Relaxed structures: amorphous Zr55Ti25Hf20 oxide

A learned potential made each cell by melting and quenching, and DFT then relaxed it at 0 K.

A cell of the glass, with its volume free (Hf7O66Ti8Zr18), relaxed in r2SCAN+rVV10:
99
Lattice="10.6159 0 0 0 10.6159 0 0 0 10.6159" pbc="T T T"
Zr 6.437 3.822 0.125
O 9.031 9.936 0.071
O 7.633 7.68 0.178
O 2.078 7.015 0.301
O 1.319 2.132 0.385
Zr 8.85 6.124 0.608
Ti 2.987 2.933 0.692
O 10.517 4.88 0.839
O 6.34 1.911 0.887
O 9.097 2.18 0.946
O 6.617 9.975 0.95
O 4.616 4.107 1.073
O 10.195 7.949 1.057
Zr 3.467 5.803 1.364
Ti 1.195 8.344 1.459
O 3.527 1.274 1.595
O 7.421 4.981 1.648
Zr 0.093 2.955 1.737
O 2.211 4.086 1.908
Zr 8.198 8.876 1.881
Hf 5.446 0.562 2.112
O 6.395 7.572 2.497
O 8.837 6.944 2.663
O 1.437 9.767 2.735
O 9.419 10.045 2.796
O 3.817 7.12 2.883
O 1.316 6.867 2.994
O 4.092 9.916 3.084
O 0.958 1.684 3.241
Ti 2.599 0.463 3.266
Ti 7.131 5.964 3.295
O 6.7 9.932 3.512
O 5.756 1.676 3.685
O 5.737 4.949 3.727
O 0.019 4.055 3.792
O 8.759 1.629 3.996
Hf 5.262 8.372 3.953
Zr 10.246 6.328 4.125
Zr 10.394 0.12 4.296
O 3.251 2.109 4.292
O 8.472 5.144 4.353
O 3.216 4.685 4.457
Ti 2.786 6.543 4.46
Zr 4.955 3.345 4.592
Zr 1.696 3.275 4.863
O 10.202 8.274 4.9
Zr 7.179 0.68 5
Hf 8.968 3.325 5.022
O 7.026 7.313 5.014
O 1.834 0.082 5.142
O 4.487 6.987 5.27
O 6.995 2.94 5.357
O 1.25 5.841 5.417
O 2.281 8.12 5.534
O 0.005 2.162 5.736
O 4.477 9.651 5.66
O 8.963 10.415 5.726
Hf 8.552 8.399 6.224
O 6.79 9.433 6.274
O 9.649 6.406 6.393
Ti 2.869 9.791 6.369
O 4.662 3.393 6.589
O 6.24 1.165 6.838
Zr 5.827 6.784 6.831
Zr 0.878 7.422 6.837
O 1.93 3.276 6.979
O 6.861 5.099 7.05
O 8.862 3.491 7.099
Zr 6.585 3.107 7.5
Ti 5.613 10.175 7.495
O 10.078 8.757 7.658
O 3.814 0.146 7.805
Zr 0.073 2.324 7.775
O 4.115 5.935 7.805
O 7.637 7.361 7.785
Zr 8.713 5.509 7.998
O 2.22 8.753 7.971
Hf 3.494 3.977 8.191
O 5.102 8.244 8.202
O 1.648 6.238 8.292
O 1.2 0.655 8.374
O 9.382 1.022 8.784
O 0.014 4.053 8.832
O 5.353 3.944 9.008
Zr 3.289 7.34 9.092
O 6.585 10.257 9.052
Hf 10.405 9.946 9.242
O 7.356 2.538 9.263
O 9.961 6.497 9.429
O 3.458 2.247 9.527
Zr 2.823 0.291 9.635
O 7.815 5.069 9.767
Ti 0.793 5.335 9.807
O 2.636 4.654 10.026
Zr 5.941 8.551 10.152
O 4.025 9.401 10.299
Hf 7.913 0.986 10.392
O 4.707 6.8 10.573
O 1.33 9.685 10.564

A cell of the glass, with its volume free (Hf6O66Ti9Zr18), relaxed in r2SCAN+rVV10:
99
Lattice="10.6165 0 0 0 10.6165 0 0 0 10.6165" pbc="T T T"
Zr 9.272 10.033 0.045
Hf 10.173 2.799 0.085
O 7.259 10.579 0.063
O 3.345 0.18 0.34
O 8.606 8.142 0.527
O 6.887 6.316 0.6
O 0.3 0.912 0.723
O 5.522 8.442 0.721
O 8.269 2.378 0.785
Ti 4.995 6.632 0.926
Zr 2.077 5.024 1.041
O 0.718 6.594 0.987
Zr 5.308 10.495 1.086
Hf 7.149 4.287 1.168
Hf 9.36 6.468 1.186
O 0.324 3.965 1.518
O 1.399 9.319 1.524
O 3.247 6.746 1.632
O 5.232 4.943 1.845
O 9.409 10.055 2.201
O 2.862 3.546 2.284
Ti 0.479 0.215 2.45
O 4.6 1.465 2.356
O 8.36 5.271 2.528
O 6.694 2.986 2.68
Zr 1.561 7.585 2.7
O 6.724 10.394 2.71
Zr 8.007 1.36 2.986
O 10.038 7.264 2.995
O 4.364 9.609 3.015
O 10.066 1.861 3.054
Zr 4.694 3.396 3.138
O 1.577 5.489 3.226
O 1.922 1.186 3.302
Zr 0.998 3.233 3.372
Ti 3.637 0.598 3.733
Ti 6.061 8.942 3.925
O 7.656 7.88 3.96
O 0.832 9.385 3.98
Zr 9.445 8.822 4.303
O 8.767 0.081 4.43
O 10.238 4.506 4.415
Zr 8.73 5.813 4.476
O 5.16 7.409 4.505
O 2.213 7.348 4.717
O 4.266 2.115 4.78
O 4.149 4.694 4.799
O 7.277 1.876 4.909
O 6.872 5.038 4.979
O 1.886 3.58 5.135
Hf 1.214 5.641 5.258
O 3.412 10.439 5.423
Ti 5.284 5.901 5.479
O 10.114 7.053 5.528
O 6.228 9.896 5.467
Zr 2.022 9.052 5.862
Ti 8.027 0.289 6.116
Zr 7.495 3.281 6.305
O 8.781 9.19 6.324
Zr 3.549 3.165 6.405
O 8.827 4.836 6.495
O 9.229 1.63 6.595
O 0.542 10.15 6.819
O 5.615 3.8 6.956
O 2.179 5.214 7.058
O 3.636 8.655 7.077
Zr 4.991 10.196 7.108
O 4.714 6.184 7.22
O 1.36 7.693 7.329
O 1.811 2.553 7.474
O 6.819 0.855 7.555
O 4.102 1.342 7.6
Zr 0.256 1.284 7.775
Hf 10.072 8.425 7.813
O 7.873 3.243 8.301
Zr 3.088 7.047 8.265
Hf 8.867 5.065 8.51
O 3.742 3.778 8.599
Ti 1.734 4.205 8.624
O 7.049 6.07 8.579
O 5.668 9.067 8.611
Ti 5.493 4.824 8.654
O 9.861 6.697 8.726
O 10.51 3.653 8.808
O 8.42 9.087 8.854
O 1.799 0.524 9.035
O 9.428 1.198 9.318
Zr 7.137 1.697 9.45
Zr 3.345 1.753 9.493
O 0.203 9.262 9.55
O 2.04 5.672 9.632
Zr 6.948 7.976 9.674
O 4.62 6.168 9.791
O 2.877 8.367 9.758
O 6.178 3.773 10.005
O 5.281 1.401 10.168
O 1.916 3.136 10.289
Ti 1.933 9.707 10.343
O 8.942 4.736 10.602

A cell of the glass, with its volume free (Hf7O68Ti8Zr19), relaxed in r2SCAN+rVV10:
102
Lattice="10.6254 0 0 0 10.6254 0 0 0 10.6254" pbc="T T T"
O 0.768 5.489 0.054
Zr 1.867 9.52 0.066
O 10.416 2.35 0.347
O 7.728 2.018 0.426
O 6.177 9.114 0.502
O 2.747 3.555 0.67
Ti 9.384 0.765 0.827
O 2.279 0.944 0.843
O 8.409 7.554 0.796
Zr 4.518 7.898 0.85
Hf 4.547 4.687 1.001
O 8.935 5.191 0.964
O 0.066 10.196 0.978
Zr 6.366 0.384 1.292
O 6.542 4.626 1.258
O 0.986 7.981 1.343
O 4.694 1.579 1.367
Ti 1.322 2.568 1.37
O 3.329 9.386 1.593
Zr 8.291 3.504 1.723
O 3.319 6.296 1.869
Ti 7.425 6.272 1.933
O 8.281 10.334 1.899
Hf 1.261 6.08 2
Zr 9.79 8.59 2.169
O 5.725 7.023 2.326
O 0.698 4.049 2.468
O 9.454 2.038 2.618
Zr 3.503 0.516 2.701
O 6.985 2.146 2.968
O 10.23 6.71 3.028
O 5.5 10.167 2.951
O 1.64 1.786 3.09
O 4.709 4.509 3.177
O 7.966 7.661 3.173
O 7.857 4.98 3.344
O 10.263 9.579 3.778
O 1.957 6.014 4.001
Ti 0.659 3.154 4.143
Ti 8.43 1.536 4.166
O 4.461 1.869 4.191
Zr 4.033 6.245 4.153
Zr 6.34 8.567 4.183
Zr 5.902 3.33 4.273
O 4.159 8.293 4.291
O 2.586 10.405 4.381
Zr 8.962 6.365 4.642
O 7.753 10.557 4.691
O 10.213 1.744 4.977
O 10.15 4.499 4.957
O 5.989 6.638 5.049
O 2.125 3.522 5.122
Hf 0.687 10.551 5.062
O 7.784 2.82 5.329
O 8.124 8.092 5.458
Ti 3.317 9.122 5.734
Zr 3.483 2.03 5.992
O 4.926 3.629 6.025
Zr 1.396 5.587 5.976
O 10.454 6.935 6.014
O 3.312 6.263 6.091
O 1.522 8.955 6.146
O 6.15 9.024 6.239
O 4.171 0.084 6.284
O 8.112 5.555 6.449
Ti 8.056 9.816 6.397
O 1.652 1.184 6.547
O 9.981 10.212 6.677
Zr 9.109 3.849 6.893
Hf 6.868 7.122 7.069
O 0.604 4.019 7.161
O 3.802 8.538 7.437
O 7.061 0.34 7.499
Hf 0.065 8.259 7.63
O 5.38 5.949 7.731
O 8.517 8.509 7.746
O 4.262 2.068 7.933
O 9.391 2.028 7.99
O 7.153 3.412 8.049
O 1.453 6.606 7.962
Hf 0.516 1.056 8.119
Hf 5.188 3.986 8.063
Zr 5.064 10.143 8.067
O 3.152 4.682 8.45
Zr 3.547 6.761 8.406
O 6.073 8.448 8.679
O 9.666 4.697 8.825
O 0.866 9.86 8.845
Zr 7.552 1.665 8.972
O 1.717 2.299 9.149
Zr 1.237 4.355 9.088
O 7.757 6.542 9.125
O 3.48 10.475 9.429
O 10.069 7.726 9.5
O 5.834 0.759 9.748
Zr 7.811 8.587 9.756
O 8.671 10.601 9.837
O 5.028 3.452 10.022
Ti 9.347 6.069 9.963
O 2.981 7.942 10.018
Zr 3.737 1.779 10.05
O 4.734 6.193 10.313

A cell of the glass, with its volume free (Hf7O66Ti8Zr18), relaxed in r2SCAN+rVV10:
99
Lattice="10.608 0 0 0 10.608 0 0 0 10.608" pbc="T T T"
O 0.607 3.234 0.012
O 9.294 8.258 0.042
O 7.39 0.577 0.13
O 3.464 3.518 0.127
Hf 8.977 6.271 0.444
O 5.417 9.27 0.548
O 7.089 7.077 0.734
O 3.298 6.511 0.979
Ti 5.346 6.516 0.993
Ti 1.982 3.512 1.062
O 0.388 5.992 1.098
O 5.668 4.766 1.213
O 10.501 0.296 1.27
O 8.064 2.641 1.318
O 1.679 8.531 1.275
Zr 1.8 10.559 1.472
O 4.94 0.937 1.584
O 2.336 1.887 1.847
Hf 8.67 0.731 1.93
Zr 5.994 2.707 1.945
O 7.666 9.543 2.051
O 8.731 5.418 2.265
O 5.097 7.604 2.546
Hf 2.996 7.643 2.603
Hf 5.668 9.871 2.565
O 3.442 9.655 2.731
O 1.598 4.03 2.88
Zr 0.041 5.414 3.119
O 6.856 1.122 3.18
O 4.419 3.036 3.27
O 1.285 7.028 3.521
O 6.824 3.673 3.697
O 1.697 0.415 3.844
O 9.419 1.114 3.801
Hf 2.53 2.392 3.857
Zr 7.684 5.581 4.115
O 7.07 7.593 4.24
O 9.446 6.642 4.337
O 5.442 5.635 4.481
O 9.164 3.905 4.567
O 3.532 7.761 4.647
O 9.946 9.213 4.558
O 5.329 9.669 4.587
Zr 7.902 2.129 4.763
Ti 5.113 3.819 4.824
Zr 3.203 9.86 4.895
Ti 5.307 7.461 5.106
O 0.672 5.189 5.215
O 1.098 2.421 5.287
Zr 0.171 0.38 5.393
O 3.695 1.201 5.441
O 3.359 3.732 5.38
Hf 0.49 7.426 5.385
Zr 8.229 8.743 5.451
O 6.006 2.434 5.804
O 1.517 9.206 5.841
O 7.534 0.143 5.91
Ti 10.496 3.779 5.963
O 7.355 5.457 6.181
O 9.39 1.924 6.282
O 6.397 8.339 6.514
Zr 5.595 0.473 6.743
O 9.406 7.538 6.687
O 4.564 6.654 6.813
O 4.028 9.594 6.882
Zr 2.822 2.507 7.018
O 1.596 6.711 6.958
O 9.876 10.045 7.021
O 1.634 0.786 7.287
O 9.506 4.584 7.414
O 1.163 3.549 7.546
Ti 8.677 0.765 7.728
Ti 2.992 6.135 7.782
O 3.795 4.227 7.883
Ti 7.884 5.429 7.851
O 6.972 1.416 8.136
O 4.167 1.325 8.224
Zr 5.434 7.846 8.235
Zr 2.562 9.974 8.3
Zr 9.733 8.427 8.506
O 6.764 4.142 8.598
O 7.511 7.112 8.681
O 3.248 7.81 8.811
O 5.697 9.798 8.768
O 8.296 9.777 8.801
O 9.425 1.886 8.95
Zr 0.217 4.453 9.066
O 0.985 8.934 9.127
O 10.368 6.521 9.282
O 2.064 5.46 9.352
Zr 4.896 4.244 9.544
O 5.11 6.257 9.636
Zr 7.828 2.662 9.834
O 8.827 4.583 9.944
Hf 5.025 0.559 10.164
O 2.989 0.025 10.258
Zr 1.59 7.228 10.32
O 5.784 2.521 10.387
Zr 7.433 9.116 10.575

A cell of the glass, with its volume free (Hf6O66Ti9Zr18), relaxed in r2SCAN+rVV10:
99
Lattice="10.7367 0 0 0 10.7367 0 0 0 10.7367" pbc="T T T"
O 2.431 1.155 0.18
O 1.636 3.531 0.236
O 6.613 9.266 0.224
O 6.371 5.343 0.393
O 7.838 0.825 0.611
O 10.185 7.312 0.572
O 1.144 9.333 0.638
Zr 5.893 0.305 1.04
Zr 3.422 2.812 1.218
O 8.842 4.38 1.247
O 2.161 6.463 1.166
Zr 4.273 6.182 1.462
Hf 2.822 10.245 1.482
Zr 8.977 2.297 1.556
O 4.135 1.039 1.955
Zr 0.72 7.745 2.084
O 4.702 9.269 2.061
O 4.9 4.18 2.196
Zr 7.017 4.837 2.209
O 7.088 2.755 2.293
O 5.961 6.677 2.649
O 10.518 3.041 2.777
O 2.347 8.742 2.832
O 1.631 0.458 2.892
O 6.367 0.196 3.045
O 8.77 1.019 3.21
O 2.757 3.072 3.193
O 3.412 5.846 3.412
O 8.385 5.985 3.39
O 0.666 6.158 3.546
O 10.627 8.973 3.685
Ti 5.44 9.453 3.666
O 7.456 8.699 3.773
Hf 9.962 4.731 3.897
Ti 7.227 1.854 3.992
Zr 1.143 2.162 3.993
Zr 4.416 4.19 4.25
Ti 6.935 6.988 4.22
O 5.343 2.209 4.377
O 6.275 4.937 4.53
Hf 1.681 9.837 4.507
Zr 8.984 9.99 4.46
O 4.005 10.32 4.529
O 8.341 3.405 4.61
Ti 2.191 6.33 4.716
O 5.386 7.939 4.993
O 10.604 0.556 5.074
O 0.573 3.701 5.224
O 2.414 7.988 5.214
O 7.386 0.596 5.398
Ti 4.096 1.255 5.428
O 2.186 1.029 5.499
O 9.507 5.4 5.725
O 3.578 3.135 5.88
O 3.828 5.641 5.858
Ti 7.801 4.561 6.114
O 8.82 9.185 6.223
O 1.216 6.086 6.323
O 7.232 6.522 6.25
O 1.194 9.591 6.607
O 6.761 3.095 6.765
Hf 5.142 7.112 6.85
O 4.97 0.788 6.92
Zr 0.439 0.679 7.072
Ti 7.087 1.352 7.087
Zr 0.085 4.534 7.193
Ti 3.725 4.328 7.321
Hf 1.671 7.787 7.314
O 8.892 1.173 7.534
O 8.845 4.313 7.714
Zr 8.344 7.905 7.717
O 3.635 8.012 7.675
O 0.516 2.614 7.802
O 5.188 5.338 8.038
O 10.376 7.697 7.956
O 6.253 8.313 8.115
O 2.246 4.782 8.21
O 2.35 0.941 8.29
O 4.291 2.991 8.465
O 6.631 0.66 8.779
Zr 4.226 1.008 8.883
O 0.04 0.048 9.081
O 8.046 6.476 9.144
O 1.637 7.387 9.348
O 8.755 9.239 9.314
O 0.003 4.949 9.37
Zr 8.631 0.509 9.485
Zr 1.044 1.993 9.746
O 7.461 3.331 9.702
Zr 5.64 4.045 9.716
Ti 5.437 8.663 9.829
Zr 8.762 4.872 9.864
Zr 10.694 8.581 9.867
Hf 1.835 5.476 10.15
O 4.34 10.196 10.281
O 9.903 2.005 10.494
O 5.072 2.15 10.649
O 4.526 7.372 10.605
O 3.789 4.725 10.711

A cell of the glass, with its volume free (Hf7O68Ti8Zr19), relaxed in r2SCAN+rVV10:
102
Lattice="10.6813 0 0 0 10.6813 0 0 0 10.6813" pbc="T T T"
O 10.596 2.938 0.335
O 7.865 3.688 0.34
O 8.502 6.349 0.297
Hf 6.834 7.832 0.27
O 1.013 5.274 0.374
O 1.221 0.418 0.472
Zr 4.485 4.266 0.46
Hf 2.504 6.945 0.542
O 5.186 2.149 0.656
O 2.754 3.036 0.861
O 6.488 9.943 0.859
O 4.964 7.713 0.983
Ti 8.909 2.67 1.319
Zr 9.954 7.546 1.26
O 9.976 9.669 1.577
O 2.695 8.714 1.72
O 3.686 0.514 1.828
O 7.293 1.569 1.943
Zr 1.232 3.904 1.863
O 3.275 5.394 1.889
O 7.8 8.227 2.121
Hf 4.595 9.406 2.052
O 1.036 7.02 2.226
O 5.466 4.053 2.316
Zr 0.813 0.197 2.479
O 9.87 3.751 2.474
Zr 7.957 10.33 2.635
Zr 5.313 1.907 2.813
O 9.188 6.251 2.857
O 9.578 0.978 3.066
O 1.373 1.992 3.062
O 5.822 10.524 3.276
Hf 2.24 7.987 3.614
O 3.722 2.848 3.782
Zr 4.275 4.809 3.793
O 1.259 4.47 3.906
Ti 8.178 7.402 3.922
O 4.053 8.945 3.957
O 9.371 8.713 4.147
O 1.182 9.682 4.06
Zr 9.804 4.823 4.206
O 6.385 7.605 4.38
O 6.281 2.256 4.501
O 3.194 6.413 4.477
O 7.695 10.545 4.652
O 8.633 3.374 4.787
O 0.804 7.172 4.897
Zr 2.018 2.631 4.97
Zr 9.029 1.341 5.145
O 5.832 5.008 5.063
Zr 5.788 9.443 5.239
O 8.537 6.2 5.359
Ti 0.01 8.839 5.579
Ti 1.787 5.749 5.662
O 0.312 1.83 5.75
Ti 6.629 3.38 5.902
O 2.964 4.258 5.898
O 0.123 4.853 6.095
O 9.904 10.353 6.25
O 2.835 1.462 6.403
Zr 6.376 6.515 6.473
O 7.289 8.542 6.502
O 4.821 8.053 6.574
O 7.88 1.955 6.712
O 1.572 9.179 6.685
O 5.105 3.102 6.907
O 5.157 10.527 6.934
O 7.475 4.634 7.019
O 10.003 7.686 7.026
Zr 1.055 0.496 7.326
Hf 9.331 5.591 7.275
O 2.265 6.326 7.298
O 5.096 5.791 7.777
Hf 4.427 1.473 7.855
Zr 3.557 4.63 7.998
Zr 8.446 8.757 8.092
Zr 4.575 8.963 8.341
O 7.904 6.627 8.382
Zr 1.129 7.764 8.417
O 1.606 3.754 8.526
Hf 8.515 1.981 8.575
O 0.13 9.566 8.624
O 8.32 10.632 8.596
O 2.629 0.602 8.711
O 10.483 1.407 8.668
O 0.043 5.983 8.742
O 9.18 4.029 8.79
O 6.536 1.938 9.058
O 6.316 8.52 9.119
O 4.013 2.979 9.286
O 2.994 8.143 9.328
Ti 0.352 4.265 9.584
O 4.817 0.189 9.691
Ti 7.739 5.185 9.883
O 3.407 5.531 9.943
Zr 10.062 10.458 10.211
O 8.809 8.686 10.256
O 6.105 5.611 10.424
O 0.74 7.793 10.485
Ti 6.439 1.002 10.62
Zr 3.115 1.258 10.639
O 8.596 1.184 10.668
